Relaxed structures: Mg2CdZn2Te5

In Mg2CdZn2Te5, every Te atom was replaced by S or Se. Each began in the structure of Mg2CdZn2Te5, and the atoms and the lattice relaxed within its symmetry.

Mg2CdZn2Te5 (I-4m2), relaxed in OFR2 (VASP):
{"group": "I-4m2", "cell": {"a": 4.431, "c": 31.601}, "sites": [["Cd", "2a", 0, 0, 0], ["Mg", "4e", 0, 0, 0.198], ["Te", "2c", 0, 0.5, 0.25], ["Te", "4f", 0, 0.5, 0.0539], ["Te", "4f", 0, 0.5, 0.6458], ["Zn", "4e", 0, 0, 0.4005]]}

Mg2CdZn2Te5 (I-4m2), relaxed in LDA (CP2K):
{"group": "I-4m2", "cell": {"a": 4.419, "c": 31.501}, "sites": [["Cd", "2a", 0, 0, 0], ["Mg", "4e", 0, 0, 0.1974], ["Te", "2c", 0, 0.5, 0.25], ["Te", "4f", 0, 0.5, 0.0535], ["Te", "4f", 0, 0.5, 0.6446], ["Zn", "4e", 0, 0, 0.4012]]}

Mg2CdZn2S5 (I-4m2), relaxed in PBEsol (our DFT code):
{"group": "I-4m2", "cell": {"a": 3.922, "c": 28.039}, "sites": [["Cd", "2a", 0, 0, 0], ["Mg", "4e", 0, 0, 0.1984], ["S", "2c", 0, 0.5, 0.25], ["S", "4f", 0, 0.5, 0.0556], ["S", "4f", 0, 0.5, 0.6468], ["Zn", "4e", 0, 0, 0.399]]}

Mg2CdZn2S5 (I-4m2), relaxed in OFR2 (VASP):
{"group": "I-4m2", "cell": {"a": 3.919, "c": 27.993}, "sites": [["Cd", "2a", 0, 0, 0], ["Mg", "4e", 0, 0, 0.1989], ["S", "2c", 0, 0.5, 0.25], ["S", "4f", 0, 0.5, 0.0562], ["S", "4f", 0, 0.5, 0.6479], ["Zn", "4e", 0, 0, 0.3982]]}

Mg2CdZn2Se5 (I-4m2), relaxed in OFR2 (VASP):
{"group": "I-4m2", "cell": {"a": 4.11, "c": 29.359}, "sites": [["Cd", "2a", 0, 0, 0], ["Mg", "4e", 0, 0, 0.1988], ["Se", "2c", 0, 0.5, 0.25], ["Se", "4f", 0, 0.5, 0.0556], ["Se", "4f", 0, 0.5, 0.6476], ["Zn", "4e", 0, 0, 0.3986]]}

Mg2CdZn2Se5 (I-4m2), relaxed in LDA (CP2K):
{"group": "I-4m2", "cell": {"a": 4.095, "c": 29.221}, "sites": [["Cd", "2a", 0, 0, 0], ["Mg", "4e", 0, 0, 0.1978], ["Se", "2c", 0, 0.5, 0.25], ["Se", "4f", 0, 0.5, 0.0548], ["Se", "4f", 0, 0.5, 0.6458], ["Zn", "4e", 0, 0, 0.3999]]}
